Relaxed structures from a DFT study of a Si dangling bond (backed by three Si) near the interface of HfO2/SiO2 on Si(001)

They can include metastable forms and reference structures, such as a clean host or a free molecule. Learned potentials proposed many of the starting structures, and made any amorphous part.

A reaction's end (H4Hf33O130Si122), relaxed in HSE06:
289
Lattice="10.8885 0 0 0 10.8885 0 1.0762 -0.3654 37.9438" pbc="T T T"
O 2.86 2.719 0.16
O 8.325 8.108 0.215
Si 4.037 3.843 0.291
Si 9.467 9.261 0.266
Si 1.6 1.723 0.424
Si 2.01 7.049 0.372
Si 4.108 9.387 0.427
Si 7.205 6.97 0.5
Si 7.512 1.793 0.578
Si 9.179 3.568 0.622
Si 0.247 8.142 1.543
Si 2.831 0.048 1.622
Si 8.488 0.011 1.713
Si 5.676 2.775 1.66
Si 3.031 5.458 1.714
Si 5.637 8.191 1.746
Si 8.308 5.381 1.801
Si 0.106 2.756 1.855
Si 4.274 1.374 2.98
Si 9.789 6.79 2.995
Si 1.531 9.526 2.999
Si 7.038 9.568 3.045
Si 1.564 4.155 3.065
Si 4.345 6.797 3.125
Si 9.786 1.287 3.191
Si 6.927 4.1 3.16
Si 5.633 0.022 4.38
Si 2.93 2.736 4.372
Si 8.352 2.701 4.433
Si 0.217 5.485 4.434
Si 2.915 8.184 4.38
Si 8.407 8.162 4.364
Si 5.646 5.463 4.532
Si 0.259 10.831 4.491
Si 1.608 1.369 5.781
Si 6.984 1.359 5.775
Si 4.251 4.077 5.797
Si 9.736 4.087 5.766
Si 1.57 6.841 5.774
Si 7.061 6.833 5.797
Si 4.288 9.538 5.756
Si 9.736 9.493 5.79
Si 2.954 0.014 7.149
Si 8.364 -0.006 7.104
Si 0.215 2.724 7.122
Si 5.638 2.726 7.128
Si 2.911 5.469 7.126
Si 5.664 8.187 7.128
Si 8.395 5.445 7.152
Si 0.207 8.155 7.154
Si 4.316 1.376 8.513
Si 9.718 1.358 8.464
Si 1.562 4.112 8.48
Si 7 4.079 8.485
Si 4.295 6.806 8.48
Si 9.746 6.803 8.526
Si 1.572 9.526 8.487
Si 7.029 9.544 8.493
Si 11.058 -0.024 9.814
Si 8.348 2.704 9.838
Si 2.956 2.782 9.823
Si 5.649 5.443 9.846
Si 2.953 8.179 9.843
Si 5.695 0.022 9.856
Si 11.1 5.439 9.872
Si 8.369 8.174 9.863
Si 1.562 1.377 11.056
Si 9.684 4.082 11.18
Si 1.587 6.819 11.202
Si 6.988 6.813 11.206
Si 4.355 9.533 11.185
Si 7.027 1.356 11.273
Si 4.317 4.103 11.257
Si 9.707 9.534 11.251
Si 2.969 0.085 12.385
Si 11.061 2.652 12.414
Si 5.677 2.727 12.64
Si 2.968 5.516 12.588
Si 8.339 5.46 12.556
Si 5.682 8.179 12.616
Si 11.11 8.171 12.56
Si 8.33 -0.043 12.678
Si 1.53 4.04 13.686
Si 1.67 9.605 13.726
Si 4.279 1.311 13.913
Si 9.784 1.321 13.908
Si 9.73 6.815 13.912
Si 7.012 4.121 14.007
Si 4.256 6.918 14.033
Si 7.004 9.476 14.135
Si 2.622 2.519 15.045
Si 10.933 5.177 15.044
Si 0.56 0.184 15.14
Si 8.723 2.965 15.165
Si 3.282 8.776 15.2
Si 5.097 10.397 15.213
Si 5.855 5.766 15.296
Si 8.243 7.845 15.446
O 1.565 1.392 15.575
O 9.838 4.082 15.641
O 7.062 6.766 15.744
H 0.827 5.798 16.134
O 3.037 3.333 16.387
O 8.173 2.195 16.497
O 11.209 10.255 16.544
H 5.374 -0.064 16.614
O 5.123 5.405 16.705
O 2.5 8.666 16.669
O 8.912 8.1 16.934
Si 1.293 9.373 17.516
Si 2.58 3.393 17.936
O 6.472 3.549 17.882
Si 7.861 2.726 17.992
O 10.038 5.931 17.981
O 1.065 4.001 18.068
Si 5.313 4.648 18.109
Si 9.793 7.52 18.178
O 11.231 8.259 18.199
O 9.219 3.493 18.472
O 2.656 1.912 18.551
O 3.824 4.211 18.609
Si 10.497 4.511 18.633
O 1.966 10.272 18.679
O 7.463 1.515 18.96
O 5.939 5.568 19.286
Si 2.058 0.773 19.508
O 9.025 7.766 19.614
O 11.443 1.275 19.882
O 6.659 10.092 19.971
Si 7.527 0.561 20.247
O 10.704 4.745 20.205
O 9.119 0.269 20.445
Si 6.372 5.198 20.803
O 2.925 0.611 20.855
Si 10.384 1.043 21.051
O 7.812 4.545 21.089
Si 9.195 8 21.213
Hf 5.99 8.812 21.293
O 5.266 4.177 21.438
O 6.365 6.672 21.498
O 7.065 1.224 21.635
O 10.352 8.958 21.612
O 3.241 5.782 21.671
Hf 9.706 4.478 21.82
O 10.028 2.427 21.892
O 4.146 8.249 21.88
O 7.846 8.569 22.027
O 9.309 6.587 22.059
O 2.841 3.171 22.174
Si 3.877 4.391 22.197
O 1.552 7.726 22.152
O 11.038 0.294 22.332
Si 3.011 7.211 22.373
O 5.411 10.274 22.576
Hf 3.128 1.058 22.769
O 11.269 4.821 23.148
Hf 0.693 9.255 23.128
Hf 7.57 6.65 23.319
O 2.59 9.982 23.279
Hf 6.572 0.866 23.523
O 4.882 1.953 23.572
O 1.578 1.838 23.72
O 6.463 5.028 23.827
Hf 10.43 1.562 23.947
O 3.832 4.622 23.851
O 8.847 4.883 23.942
O 8.4 2.003 24.002
O 3.343 7.233 24.044
O 5.874 7.625 24.043
Hf 4.438 9.214 24.125
Hf 1.835 3.848 24.176
Hf 10.417 6.051 24.726
O 11.454 7.847 24.66
O 10.634 10.632 24.733
O 8.718 7.455 24.779
O 6.214 10.173 24.893
Hf 7.492 3.626 25.015
Hf 5.036 5.937 24.991
O 3.707 0.347 25.07
O 10.998 3.08 25.259
O 6.567 1.696 25.525
O 1.367 5.503 25.454
Hf 4.529 2.205 25.706
O 2.706 3.024 25.892
O 5.577 4.025 25.932
Hf 2.149 7.333 26.01
O 3.702 8.791 26.025
O 6.69 6.286 26.331
O 3.747 6.043 26.508
O 8.605 9.782 26.519
O 9.78 6.013 26.603
Hf 6.823 -0.229 26.753
Hf 8.296 7.595 26.78
Hf 10.524 10.445 26.788
O 1.454 0.789 26.86
O 7.978 3.77 26.911
O 1.276 9.137 26.873
Hf 3.016 10.486 26.913
O 9.925 1.472 27.046
Hf 0.932 2.726 27.161
O 4.686 0.916 27.348
O 6.502 8.841 27.564
Hf 6.505 4.934 27.899
O 9.97 7.947 28.019
O 1.935 6.915 28.066
O 7.254 1.155 28.181
O 10.38 3.929 28.202
O 2.236 3.799 28.321
Hf 8.867 2.513 28.382
O 4.903 3.697 28.472
Hf 3.373 5.483 28.494
O 8.021 6.188 28.546
Hf 9.953 5.873 28.745
O 5.212 6.414 28.846
O 2.769 9.73 28.875
O 10.618 10.341 28.868
Hf 0.827 8.525 28.975
Hf 5.589 1.895 29.204
O 0.917 1.882 29.362
O 7.293 3.48 29.412
Hf 5.765 8.352 29.393
O 5.398 10.501 29.651
O 3.724 1.523 29.901
O 11.06 6.95 30.11
Hf 2.351 2.986 30.205
O 9.262 1.881 30.268
O 2.889 5.119 30.377
O 7.373 8.23 30.38
Hf 3.602 10.381 30.526
Hf 10.888 0.498 30.583
O 9.541 4.654 30.765
O 4.413 8.5 30.901
O 0.902 9.37 30.882
O 5.852 2.501 31.247
Hf 7.925 3.252 31.401
O 1.939 0.858 31.608
O 1.065 3.698 31.67
Si 7.714 8.42 31.945
Si 10.584 4.504 31.978
O 3.513 3.401 32.062
O 7.072 4.93 32.097
Hf 11.162 7.874 32.141
O 9.174 7.858 32.195
O 9.88 0.107 32.278
O 2.402 7.225 32.26
O 7.468 9.963 32.329
Si 4.827 2.605 32.515
Hf 2.519 5.199 32.462
O 7.82 1.719 32.636
O 11.245 5.824 32.616
O 3.207 9.85 32.701
O 6.513 7.599 32.764
Si 8.414 0.259 32.931
O 4.243 1.128 32.88
Si 2.735 0.483 32.996
O 4.736 5.966 32.954
Hf 4.059 7.966 32.964
O 9.785 3.601 33.095
Si 6.383 5.951 33.104
O 5.426 3.308 33.857
O 11.183 8.715 33.937
O 1.918 0.788 34.317
O 2.443 5.222 34.421
O 7.19 5.849 34.518
O 8.269 0.077 34.553
Si 9.992 3.441 34.752
O 3.421 7.635 34.82
O 11.514 2.885 35.103
O 3.488 2.524 35.345
O 8.801 2.508 35.271
O 9.63 4.91 35.307
O 9.263 7.46 35.257
Si 5.111 2.787 35.384
Si 2.45 6.471 35.442
Si 10.755 8.138 35.37
O 6.206 1.571 35.522
Si 1.957 1.949 35.458
Si 8.484 6.061 35.488
Si 7.818 1.247 35.568
O 11.833 6.994 35.735
O 5.434 3.786 36.632
O 10.801 9.215 36.615
O 1.872 1.251 36.917
O 2.875 5.904 36.906
O 7.859 6.002 36.984
O 8.152 0.792 37.071
H 10.731 3.622 37.233
H 5.831 9.594 37.16
O 4.098 7.893 37.9

A reaction's end (H4Hf33O130Si122), relaxed in HSE06:
289
Lattice="10.8885 0 0 0 10.8885 0 1.0762 -0.3654 37.9438" pbc="T T T"
O 2.874 2.704 0.157
O 8.338 8.093 0.214
Si 4.048 3.831 0.289
Si 9.478 9.248 0.265
Si 1.611 1.71 0.42
Si 2.021 7.037 0.369
Si 4.122 9.372 0.421
Si 7.216 6.957 0.499
Si 7.524 1.781 0.574
Si 9.193 3.554 0.617
Si 0.26 8.129 1.539
Si 2.844 0.033 1.615
Si 8.499 -0.001 1.71
Si 5.689 2.762 1.655
Si 3.042 5.445 1.71
Si 5.649 8.177 1.743
Si 8.322 5.366 1.796
Si 0.118 2.743 1.852
Si 4.29 1.357 2.971
Si 9.803 6.774 2.988
Si 1.547 9.51 2.993
Si 7.052 9.553 3.041
Si 1.578 4.14 3.061
Si 4.359 6.78 3.12
Si 9.801 1.271 3.187
Si 6.942 4.084 3.155
Si 5.646 0.004 4.372
Si 2.948 2.72 4.361
Si 8.367 2.684 4.427
Si 0.232 5.469 4.428
Si 8.424 8.145 4.356
Si 2.93 8.168 4.374
Si 5.662 5.446 4.526
Si 0.275 10.814 4.484
Si 1.632 1.35 5.769
Si 6.997 1.339 5.765
Si 4.266 4.06 5.789
Si 9.753 4.069 5.758
Si 1.585 6.826 5.768
Si 7.079 6.814 5.789
Si 4.305 9.517 5.75
Si 9.752 9.475 5.782
Si 2.973 -0.005 7.143
Si 8.376 -0.028 7.094
Si 0.241 2.705 7.105
Si 5.652 2.705 7.117
Si 8.414 5.428 7.145
Si 2.928 5.454 7.117
Si 0.224 8.138 7.148
Si 5.682 8.164 7.122
Si 9.745 1.335 8.438
Si 4.338 1.353 8.507
Si 1.581 4.093 8.467
Si 7.015 4.058 8.468
Si 4.315 6.783 8.478
Si 9.763 6.788 8.52
Si 1.591 9.507 8.48
Si 7.046 9.519 8.487
Si 11.066 -0.05 9.803
Si 8.382 2.687 9.798
Si 2.975 2.763 9.808
Si 5.668 5.412 9.841
Si 2.977 8.165 9.837
Si 5.718 -0.001 9.851
Si 11.122 5.421 9.86
Si 8.382 8.149 9.863
Si 1.563 1.371 11.03
Si 7.101 1.319 11.234
Si 9.687 4.074 11.156
Si 1.617 6.793 11.19
Si 6.992 6.792 11.202
Si 4.378 9.516 11.191
Si 4.344 4.059 11.255
Si 9.728 9.505 11.251
Si 2.937 0.061 12.364
Si 11.045 2.629 12.382
Si 8.346 5.443 12.547
Si 11.134 8.136 12.55
Si 5.755 2.677 12.595
Si 3.025 5.513 12.578
Si 5.706 8.17 12.625
Si 8.35 -0.083 12.691
Si 1.472 4.098 13.602
Si 1.698 9.554 13.72
Si 4.564 0.985 13.758
Si 9.801 1.31 13.909
Si 9.713 6.825 13.907
Si 7.029 4.096 14.006
Si 4.272 6.93 14.045
Si 6.956 9.498 14.158
H 3.873 2.277 14.572
Si 10.914 5.2 15.037
Si 0.602 0.162 15.097
Si 2.46 2.691 15.093
Si 8.741 2.955 15.172
Si 3.36 8.829 15.205
Si 5.865 5.757 15.289
Si 8.225 7.873 15.437
O 1.711 1.326 15.463
Si 5.181 10.432 15.475
O 9.869 4.064 15.641
O 7.083 6.744 15.738
H 0.853 5.777 16.117
O 2.883 3.453 16.43
O 8.195 2.206 16.514
O 11.251 10.308 16.536
O 2.505 8.674 16.646
O 5.126 5.385 16.696
O 8.902 8.133 16.924
Si 1.317 9.392 17.499
O 6.449 3.531 17.889
Si 7.853 2.735 18.002
Si 2.536 3.446 18.01
O 10.025 5.971 17.971
Si 5.312 4.651 18.113
O 1.03 4.043 18.159
Si 9.786 7.563 18.169
O 11.225 8.298 18.179
O 9.187 3.541 18.492
O 2.632 1.944 18.558
O 3.819 4.236 18.63
Si 10.451 4.566 18.669
O 1.989 10.286 18.671
O 7.479 1.524 18.973
O 5.948 5.571 19.283
Si 2.057 0.781 19.507
O 9.026 7.798 19.613
O 11.435 1.265 19.878
O 6.65 10.104 19.976
O 10.649 4.823 20.235
Si 7.524 0.567 20.255
O 9.113 0.266 20.464
Si 6.357 5.207 20.809
O 2.923 0.628 20.855
Si 10.381 1.045 21.055
O 7.789 4.549 21.114
Si 9.181 8.013 21.216
Hf 5.975 8.824 21.291
O 5.245 4.188 21.434
O 6.345 6.684 21.498
O 7.058 1.235 21.64
O 10.334 8.97 21.633
O 3.224 5.793 21.674
Hf 9.677 4.483 21.849
O 10.028 2.435 21.888
O 4.133 8.261 21.889
O 7.828 8.58 22.028
O 9.287 6.6 22.065
O 2.824 3.183 22.175
Si 3.86 4.403 22.2
O 1.539 7.737 22.158
O 11.043 0.305 22.337
Si 2.998 7.222 22.378
O 5.399 10.286 22.578
Hf 3.118 1.067 22.771
Hf 0.683 9.265 23.137
O 11.256 4.83 23.16
Hf 7.556 6.665 23.323
O 2.582 9.993 23.282
Hf 6.562 0.875 23.525
O 4.871 1.962 23.575
O 1.573 1.848 23.728
O 6.452 5.038 23.829
O 3.82 4.632 23.853
O 8.835 4.896 23.949
Hf 10.424 1.571 23.95
O 8.394 2.018 24.002
O 3.331 7.241 24.05
O 5.862 7.635 24.05
Hf 4.428 9.223 24.128
Hf 1.825 3.858 24.184
Hf 10.408 6.063 24.733
O 11.445 7.857 24.669
O 10.624 10.641 24.737
O 8.708 7.465 24.784
O 6.209 10.18 24.894
Hf 7.481 3.635 25.019
Hf 5.026 5.944 24.995
O 3.701 0.353 25.076
O 10.989 3.086 25.265
O 6.56 1.703 25.526
O 1.357 5.511 25.462
Hf 4.521 2.211 25.71
O 2.699 3.032 25.897
O 5.567 4.031 25.934
Hf 2.142 7.34 26.015
O 3.696 8.797 26.03
O 6.683 6.29 26.335
O 3.739 6.048 26.512
O 8.598 9.788 26.524
O 9.769 6.018 26.608
Hf 6.815 -0.224 26.755
Hf 8.287 7.601 26.785
Hf 10.517 10.45 26.792
O 1.448 0.793 26.862
O 7.97 3.774 26.914
O 1.27 9.142 26.878
Hf 3.01 10.491 26.918
O 9.92 1.476 27.051
Hf 0.925 2.73 27.165
O 4.682 0.92 27.352
O 6.496 8.844 27.565
Hf 6.497 4.938 27.902
O 9.962 7.951 28.024
O 1.93 6.921 28.071
O 7.25 1.159 28.182
O 10.373 3.934 28.205
O 2.229 3.805 28.324
Hf 8.86 2.518 28.384
O 4.897 3.699 28.474
Hf 3.366 5.488 28.496
O 8.012 6.192 28.551
Hf 9.944 5.877 28.749
O 5.205 6.417 28.849
O 2.763 9.734 28.88
O 10.612 10.345 28.871
Hf 11.709 8.528 28.979
Hf 5.585 1.898 29.204
O 0.914 1.886 29.364
O 7.287 3.483 29.415
Hf 5.762 8.353 29.395
O 5.396 10.502 29.652
O 3.721 1.523 29.902
O 11.055 6.951 30.113
Hf 2.35 2.987 30.206
O 9.257 1.884 30.269
O 2.889 5.12 30.38
O 7.37 8.229 30.382
Hf 3.601 10.383 30.529
Hf 10.885 0.5 30.584
O 9.536 4.655 30.769
O 4.411 8.5 30.902
O 0.895 9.371 30.885
O 5.85 2.5 31.248
Hf 7.921 3.251 31.403
O 1.936 0.857 31.609
O 1.062 3.697 31.669
Si 7.711 8.42 31.946
Si 10.581 4.503 31.979
O 3.51 3.4 32.064
O 7.07 4.93 32.098
Hf 11.159 7.873 32.142
O 9.17 7.859 32.199
O 9.877 0.108 32.278
O 2.4 7.223 32.261
O 7.464 9.964 32.327
Si 4.824 2.603 32.516
Hf 2.516 5.198 32.462
O 7.816 1.718 32.639
O 11.242 5.822 32.618
O 3.204 9.848 32.703
O 6.511 7.6 32.767
Si 8.411 0.258 32.93
O 4.241 1.125 32.878
Si 2.733 0.48 32.997
O 4.735 5.964 32.956
Hf 4.057 7.964 32.965
O 9.785 3.596 33.096
Si 6.382 5.951 33.106
O 5.427 3.303 33.857
O 11.185 8.712 33.938
O 1.917 0.783 34.318
O 2.443 5.216 34.421
O 7.191 5.847 34.518
O 8.269 0.071 34.552
Si 9.994 3.436 34.753
O 3.42 7.63 34.821
O 11.516 2.881 35.103
O 3.49 2.52 35.345
O 8.803 2.502 35.273
O 9.632 4.904 35.307
O 9.265 7.455 35.258
Si 5.114 2.781 35.384
Si 2.451 6.464 35.442
Si 10.758 8.132 35.371
O 6.209 1.564 35.523
Si 1.959 1.944 35.459
Si 8.486 6.056 35.487
Si 7.82 1.24 35.568
O 11.835 6.987 35.737
O 5.44 3.78 36.63
O 10.806 9.209 36.615
O 1.878 1.244 36.916
O 2.879 5.894 36.903
O 7.862 5.993 36.984
O 8.158 0.781 37.069
H 10.746 3.609 37.23
H 5.847 9.578 37.155
O 4.114 7.877 37.895
